Relaxed structures from a DFT study of Zr(NMe2)4 adsorbed on hydroxylated hexagonal La2O3(0001), with 10.0 OH per nm²

They can include metastable forms and reference structures, such as a clean host or a free molecule. Learned potentials proposed many of the starting structures, and made any amorphous part.

A slab (C8H36La36N4O60Zr), relaxed in r2SCAN+rVV10 with the first 45 atoms held:
145
Lattice="11.7859 0 0 -5.893 10.2069 0 0 0 36" pbc="T T F"
O 1.963 1.134 5
O 5.891 1.134 5
O 9.82 1.134 5
O -0.001 4.536 5
O 3.927 4.536 5
O 7.856 4.536 5
O -1.966 7.938 5
O 1.963 7.938 5
O 5.891 7.938 5
La -0.001 2.267 5.603
La 3.928 2.267 5.603
La 7.856 2.267 5.603
La -1.965 5.67 5.603
La 1.963 5.67 5.603
La 5.892 5.67 5.603
La -3.93 9.072 5.603
La -0.001 9.072 5.603
La 3.928 9.072 5.603
O 3.926 0 7.106
O 7.855 0 7.106
O 11.784 0 7.106
O 1.962 3.402 7.106
O 5.891 3.402 7.106
O 9.82 3.402 7.106
O -0.002 6.805 7.106
O 3.926 6.805 7.106
O 7.855 6.805 7.106
La 1.96 1.131 8.585
La 5.888 1.131 8.585
La 9.817 1.131 8.585
La -0.005 4.533 8.585
La 3.924 4.533 8.585
La 7.853 4.533 8.585
La -1.969 7.936 8.585
La 1.96 7.936 8.585
La 5.888 7.936 8.585
O -0.004 2.265 9.241
O 3.924 2.265 9.241
O 7.853 2.265 9.241
O -1.968 5.668 9.241
O 1.96 5.668 9.241
O 5.889 5.668 9.241
O -3.933 9.07 9.241
O -0.004 9.07 9.241
O 3.924 9.07 9.241
O 5.887 1.032 11.014
O 9.887 1.169 11.045
O 5.887 7.939 10.97
O 1.889 1.164 11.052
O 3.985 4.576 11.082
O 7.789 4.577 11.086
O -1.942 7.889 11.134
O 1.924 7.881 11.13
O 0.002 4.572 11.241
La 3.92 2.219 11.669
La 7.856 2.219 11.668
La 5.886 5.782 11.735
La -0.004 9.054 11.658
La -0.006 2.261 11.78
La -2.056 5.626 11.755
La 2.057 5.629 11.777
La -3.985 9.092 11.759
La 3.963 9.093 11.758
O 5.89 2.782 13.171
O 2.585 3.228 13.326
O 9.219 3.23 13.309
O -4.062 7.234 13.338
O 4.029 7.249 13.334
O 5.864 9.877 13.271
O 3.646 0.192 13.429
O 8.133 0.199 13.413
H 5.885 3.655 13.645
O 0.001 8.655 14.002
O -1.721 5.815 14.135
O 5.882 5.174 14.217
O 1.722 5.805 14.174
O -0.002 2.413 14.281
La 5.872 0.783 14.692
La 9.77 1.377 14.727
La 5.872 7.833 14.747
La 2.017 1.393 14.76
La 8.063 4.634 14.848
La 3.722 4.594 14.899
La -2.05 7.961 14.93
La 2.018 7.951 14.961
La -0.013 4.656 15.249
O 7.531 2.32 15.643
O 4.249 2.298 15.729
O -4.166 9.444 15.889
O 4.077 9.444 15.921
O 3.958 6.622 16.244
O -0.048 6.901 16.235
O 1.824 3.516 16.347
O 7.877 6.625 16.263
O -1.897 3.541 16.369
H 7.469 2.297 16.604
O -1.308 9.718 16.618
O 1.231 9.81 16.605
H 4.574 2.156 16.655
H -4.168 9.101 16.788
H 4.186 9.132 16.825
H 2.131 10.062 16.845
H -2.158 10.095 16.875
H 2.203 3.312 17.207
H 3.893 6.618 17.204
H 7.879 6.578 17.223
H 0.024 7.26 17.162
H 9.69 3.419 17.302
H 6.061 3.818 17.894
H 9.071 1.036 17.969
H 1.926 6.394 18.247
H 2.422 8.109 18.183
H -2.757 8.214 18.179
H 3.737 3.369 18.284
N 5.272 1.908 18.428
Zr -0.053 9.911 18.428
H 7.254 2.616 18.472
H 3.187 1.697 18.63
C 6.231 2.976 18.603
C 1.827 7.381 18.743
C 3.98 2.427 18.82
N 0.445 7.801 18.829
H -3.913 9.364 18.916
C 8.964 0.783 19.033
H -0.269 5.817 19.081
C -2.99 8.771 19.093
H 9.77 0.063 19.274
N 7.661 0.275 19.322
N -1.88 9.593 19.483
H 9.204 1.705 19.596
H 6.189 3.422 19.612
C -0.277 6.803 19.587
H -1.313 7.097 19.733
H 2.295 7.279 19.738
H 3.934 2.691 19.89
H -3.266 8.025 19.86
H 0.168 6.639 20.583
C 7.489 0.018 20.731
H 2.809 0.486 20.841
C -2.12 10.158 20.791
H 0.627 9.737 20.924
H 4.55 0.673 21.056
H 2.359 9.535 21.127
H 7.515 0.935 21.345
H -2.145 9.387 21.579

A slab (C8H36La36N4O60Zr), relaxed in r2SCAN+rVV10 with the first 45 atoms held:
145
Lattice="11.7859 0 0 -5.893 10.2069 0 0 0 36" pbc="T T F"
O 1.963 1.134 5
O 5.891 1.134 5
O 9.82 1.134 5
O -0.001 4.536 5
O 3.927 4.536 5
O 7.856 4.536 5
O -1.966 7.938 5
O 1.963 7.938 5
O 5.891 7.938 5
La -0.001 2.267 5.603
La 3.928 2.267 5.603
La 7.856 2.267 5.603
La -1.965 5.67 5.603
La 1.963 5.67 5.603
La 5.892 5.67 5.603
La -3.93 9.072 5.603
La -0.001 9.072 5.603
La 3.928 9.072 5.603
O 3.926 0 7.106
O 7.855 0 7.106
O 11.784 0 7.106
O 1.962 3.402 7.106
O 5.891 3.402 7.106
O 9.82 3.402 7.106
O -0.002 6.805 7.106
O 3.926 6.805 7.106
O 7.855 6.805 7.106
La 1.96 1.131 8.585
La 5.888 1.131 8.585
La 9.817 1.131 8.585
La -0.005 4.533 8.585
La 3.924 4.533 8.585
La 7.853 4.533 8.585
La -1.969 7.936 8.585
La 1.96 7.936 8.585
La 5.888 7.936 8.585
O -0.004 2.265 9.241
O 3.924 2.265 9.241
O 7.853 2.265 9.241
O -1.968 5.668 9.241
O 1.96 5.668 9.241
O 5.889 5.668 9.241
O -3.933 9.07 9.241
O -0.004 9.07 9.241
O 3.924 9.07 9.241
O 5.888 1.03 11.012
O 1.891 1.17 11.044
O 5.888 7.943 10.971
O 9.886 1.169 11.052
O 3.99 4.578 11.085
O 7.789 4.58 11.079
O -1.931 7.879 11.131
O 1.934 7.892 11.137
O -0.013 4.577 11.239
La 3.921 2.22 11.666
La 7.852 2.223 11.669
La 5.889 5.785 11.734
La -0.005 9.055 11.662
La -0.002 2.267 11.772
La -2.069 5.628 11.781
La 2.047 5.626 11.756
La -3.968 9.093 11.756
La 3.975 9.097 11.758
O 5.882 2.774 13.174
O 2.546 3.239 13.294
O 9.182 3.253 13.319
O 4.06 7.247 13.337
O -4.039 7.252 13.341
O 5.928 9.897 13.273
O 3.63 0.176 13.409
O 8.13 0.201 13.424
H 5.888 3.649 13.643
O -0.015 8.67 14.015
O 1.718 5.824 14.135
O 5.886 5.168 14.211
O -1.733 5.827 14.189
O -0.023 2.439 14.269
La 5.908 0.788 14.707
La 1.978 1.368 14.695
La 5.899 7.839 14.746
La 9.753 1.411 14.753
La 3.707 4.628 14.849
La 8.048 4.605 14.902
La 2.046 7.974 14.941
La -2.032 7.97 14.966
La 0.006 4.671 15.249
O 4.205 2.291 15.603
O 7.538 2.308 15.72
O -4.077 9.466 15.934
O 4.173 9.462 15.883
O 7.777 6.637 16.244
O 0.08 6.919 16.243
O -1.83 3.532 16.347
O 3.899 6.631 16.259
O 1.886 3.542 16.369
H 4.221 2.264 16.566
O 1.301 9.74 16.614
H 7.214 2.163 16.657
O -1.268 9.841 16.671
H -4.213 9.131 16.825
H 4.168 9.14 16.791
H -2.166 10.147 16.852
H 2.143 10.143 16.854
H 9.582 3.318 17.207
H 3.895 6.58 17.219
H 7.797 6.598 17.205
H 0.021 7.295 17.16
H 2.052 3.414 17.307
H 5.791 3.832 17.498
H -2.377 7.931 17.863
H -1.768 6.297 18.182
H 2.793 8.344 18.186
N 6.524 2.007 18.334
H 4.566 2.776 18.277
C 5.605 3.122 18.337
H 8.105 3.429 18.303
Zr 0.015 9.995 18.467
C -1.82 7.327 18.584
H 8.583 1.751 18.71
H -3.144 9.597 18.727
C 7.794 2.5 18.827
N -0.506 7.881 18.817
H 3.877 9.519 18.992
C 2.975 8.886 19.12
H 2.215 0.976 19.317
H 5.67 3.726 19.258
H 0.284 5.972 19.295
C 2.897 0.127 19.519
H -2.429 7.278 19.503
N 1.817 9.649 19.49
N 4.272 0.553 19.598
C 0.178 6.984 19.729
H 7.759 2.777 19.895
H 3.244 8.135 19.882
H 1.169 7.358 19.974
H 3.705 2.378 20.529
H -3.352 9.87 20.454
C 4.394 1.525 20.662
H 5.405 1.929 20.712
H -0.375 6.856 20.675
C 1.952 10.16 20.836
H 8.736 0.593 20.955
H 6.974 0.552 21.117
H 4.157 1.083 21.643
H 2.038 9.346 21.573

A slab (C8H36La36N4O60Zr), relaxed in r2SCAN+rVV10 with the first 45 atoms held:
145
Lattice="11.7859 0 0 -5.893 10.2069 0 0 0 36" pbc="T T F"
O 1.963 1.134 5
O 5.891 1.134 5
O 9.82 1.134 5
O -0.001 4.536 5
O 3.927 4.536 5
O 7.856 4.536 5
O -1.966 7.938 5
O 1.963 7.938 5
O 5.891 7.938 5
La -0.001 2.267 5.603
La 3.928 2.267 5.603
La 7.856 2.267 5.603
La -1.965 5.67 5.603
La 1.963 5.67 5.603
La 5.892 5.67 5.603
La -3.93 9.072 5.603
La -0.001 9.072 5.603
La 3.928 9.072 5.603
O 3.926 0 7.106
O 7.855 0 7.106
O 11.784 0 7.106
O 1.962 3.402 7.106
O 5.891 3.402 7.106
O 9.82 3.402 7.106
O -0.002 6.805 7.106
O 3.926 6.805 7.106
O 7.855 6.805 7.106
La 1.96 1.131 8.585
La 5.888 1.131 8.585
La 9.817 1.131 8.585
La -0.005 4.533 8.585
La 3.924 4.533 8.585
La 7.853 4.533 8.585
La -1.969 7.936 8.585
La 1.96 7.936 8.585
La 5.888 7.936 8.585
O -0.004 2.265 9.241
O 3.924 2.265 9.241
O 7.853 2.265 9.241
O -1.968 5.668 9.241
O 1.96 5.668 9.241
O 5.889 5.668 9.241
O -3.933 9.07 9.241
O -0.004 9.07 9.241
O 3.924 9.07 9.241
O 5.886 7.921 10.944
O 5.902 1.064 11.042
O 1.905 1.187 11.025
O 9.872 1.165 11.045
O 3.996 4.557 11.074
O 7.815 4.552 11.1
O -1.935 7.922 11.108
O 1.908 7.896 11.104
O -0.037 4.547 11.365
La 0 9.075 11.646
La 3.909 2.236 11.684
La 7.889 2.222 11.72
La 2.052 5.639 11.716
La 5.895 5.768 11.714
La -4.01 9.118 11.726
La 3.97 9.078 11.74
La 0.005 2.186 11.843
La -2.087 5.683 11.769
O 5.805 9.925 13.079
O 5.92 2.833 13.22
O 4.048 7.051 13.221
O -4.035 7.253 13.22
O 2.48 3.264 13.329
O 3.679 0.32 13.434
O 8.08 0.164 13.454
O 9.227 3.158 13.506
H 5.914 3.706 13.696
O 1.612 5.917 14.047
O -0.097 8.681 14.002
O -1.79 5.822 14.154
O 5.957 5.202 14.284
O 0.039 2.286 14.444
La 5.825 0.792 14.654
La 5.915 7.718 14.679
La 3.687 4.763 14.755
La 9.839 1.215 14.862
La 2.16 1.434 14.926
La -2.131 8.002 14.926
La 1.962 8.023 14.911
La 0 4.596 14.953
La 8.077 4.584 14.994
O 4.142 9.157 15.553
O -4.389 9.42 15.638
O 4.407 2.556 15.657
O -3.89 6.763 16.178
O 7.912 2.377 16.266
O 1.937 3.731 16.303
O 3.622 6.599 16.31
O -0.085 6.884 16.283
O -1.704 10.041 16.328
O 1.41 10.025 16.397
H 7.676 1.433 16.498
H 4.067 9.041 16.507
H -4.136 9.168 16.533
H 4.273 2.392 16.596
O -1.771 4.159 16.746
H 5.889 3.771 17.016
H 7.779 6.209 16.98
H -1.688 5.044 17.131
H 2.074 3.826 17.249
H -0.007 6.957 17.239
H -1.412 10.027 17.243
H 0.16 2.565 17.278
H 3.617 6.513 17.266
H 1.01 9.836 17.251
H 0.57 0.837 17.369
H 5.567 5.463 17.43
N 10.304 1.296 17.649
C -0.076 1.634 17.789
C 6.032 4.528 17.79
H 4.916 9.474 18.048
H 5.851 1.786 18.075
N 7.438 4.71 18.079
Zr 8.85 2.962 18.241
H 3.189 9.895 18.27
C 10.105 0.055 18.382
H -0.024 4.384 18.58
H 5.449 4.211 18.676
H 0.229 1.747 18.846
H 7.027 6.664 18.827
H 6.019 0.287 19.021
C 6.159 1.388 19.044
C 7.554 5.736 19.111
N 7.523 1.742 19.338
H -3.186 5.99 19.295
H 10.308 0.162 19.461
C -0.439 4.503 19.582
N -1.716 3.841 19.699
H 5.453 1.76 19.804
H -0.524 5.586 19.792
H 7.113 5.416 20.07
H 0.297 4.108 20.3
H 7.868 0.008 20.509
C 7.933 1.107 20.574
H 8.966 1.356 20.826
C -2.232 4.015 21.045
H 8.542 3.616 21.137
H -2.275 5.079 21.324
H 7.3 1.417 21.421
H -1.599 3.511 21.793

A slab (C8H36La36N4O60Zr), relaxed in r2SCAN+rVV10 with the first 45 atoms held:
145
Lattice="11.7859 0 0 -5.893 10.2069 0 0 0 36" pbc="T T F"
O 1.963 1.134 5
O 5.891 1.134 5
O 9.82 1.134 5
O -0.001 4.536 5
O 3.927 4.536 5
O 7.856 4.536 5
O -1.966 7.938 5
O 1.963 7.938 5
O 5.891 7.938 5
La -0.001 2.267 5.603
La 3.928 2.267 5.603
La 7.856 2.267 5.603
La -1.965 5.67 5.603
La 1.963 5.67 5.603
La 5.892 5.67 5.603
La -3.93 9.072 5.603
La -0.001 9.072 5.603
La 3.928 9.072 5.603
O 3.926 0 7.106
O 7.855 0 7.106
O 11.784 0 7.106
O 1.962 3.402 7.106
O 5.891 3.402 7.106
O 9.82 3.402 7.106
O -0.002 6.805 7.106
O 3.926 6.805 7.106
O 7.855 6.805 7.106
La 1.96 1.131 8.585
La 5.888 1.131 8.585
La 9.817 1.131 8.585
La -0.005 4.533 8.585
La 3.924 4.533 8.585
La 7.853 4.533 8.585
La -1.969 7.936 8.585
La 1.96 7.936 8.585
La 5.888 7.936 8.585
O -0.004 2.265 9.241
O 3.924 2.265 9.241
O 7.853 2.265 9.241
O -1.968 5.668 9.241
O 1.96 5.668 9.241
O 5.889 5.668 9.241
O -3.933 9.07 9.241
O -0.004 9.07 9.241
O 3.924 9.07 9.241
O 5.893 1.044 11.018
O 1.884 1.181 11.049
O 9.881 1.168 11.044
O 5.909 7.94 10.959
O 4.008 4.547 11.06
O 7.799 4.564 11.094
O -1.956 7.906 11.143
O 1.887 7.883 11.128
O -0.005 4.566 11.262
La 3.918 2.216 11.713
La 7.865 2.224 11.669
La 2.084 5.631 11.748
La 5.874 5.779 11.726
La -3.987 9.117 11.748
La -0.017 9.074 11.672
La 3.951 9.068 11.725
La -0.007 2.266 11.785
La -2.057 5.629 11.761
O 5.944 2.732 13.234
O 4.036 7.084 13.183
O 9.309 3.223 13.287
O -4.043 7.337 13.349
O 5.64 9.811 13.304
O 8.162 0.082 13.44
O 3.571 0.232 13.438
O 2.65 3.285 13.389
H 5.901 3.614 13.687
O -0.066 8.713 14.039
O -1.753 5.819 14.147
O 1.641 5.895 14.088
O 5.95 5.173 14.226
O 0.141 2.353 14.288
La 9.886 1.319 14.653
La 5.88 7.783 14.709
La 5.938 0.816 14.839
La 2.043 8.02 14.819
La 2.185 1.421 14.95
La 8.101 4.538 14.913
La 3.725 4.76 14.87
La -2.099 7.984 14.904
La 0.008 4.615 15.116
O 7.698 2.213 15.691
O 4.42 2.547 15.745
O -4.833 9.633 15.968
O 3.874 6.826 16.082
O 7.866 6.7 16.199
O -1.802 3.604 16.332
O -0.033 6.928 16.274
O -1.791 9.987 16.337
O 1.906 3.659 16.393
O 3.929 9.752 16.367
H 4.862 9.701 16.645
H 7.878 2.056 16.675
H 4.401 2.444 16.703
O 1.329 9.579 16.651
H -4.407 9.394 16.799
H 3.755 7.217 16.999
H 0.551 9.105 16.976
H 9.697 3.306 17.2
H 7.748 6.709 17.154
H 0.029 6.857 17.232
H 2.035 3.686 17.345
H -1.71 10.045 17.294
H -0.621 1.628 17.484
H 5.978 1.104 17.909
H 6.152 2.867 18.121
H 5.385 6.584 18.252
Zr 2.825 9.818 18.298
H 0.715 0.876 18.375
N 7.929 1.731 18.394
H 5.686 8.338 18.399
H -0.447 8.453 18.44
C -0.301 1.308 18.48
C 6.488 1.878 18.49
H 8.237 3.812 18.742
H 3.166 5.722 18.685
N 3.677 7.784 18.672
C 5.096 7.505 18.794
N 10.566 0.375 19.073
H -0.17 2.23 19.078
H 9.601 2.745 19.175
C 8.515 2.818 19.151
C 2.943 6.664 19.226
H 1.869 6.841 19.166
H 6.127 1.79 19.528
C -0.12 8.682 19.461
N 1.19 9.25 19.48
H 5.402 7.353 19.842
H -0.876 9.364 19.894
H -0.196 7.74 20.035
H 8.173 2.829 20.201
H 3.198 6.477 20.283
C 11.034 0.026 20.396
H -5.592 9.903 20.381
H 4.557 9.412 20.819
C 1.591 9.621 20.815
H 2.531 10.196 20.799
H 10.982 0.877 21.098
H 6.746 0.074 21.301
H 1.76 8.757 21.48
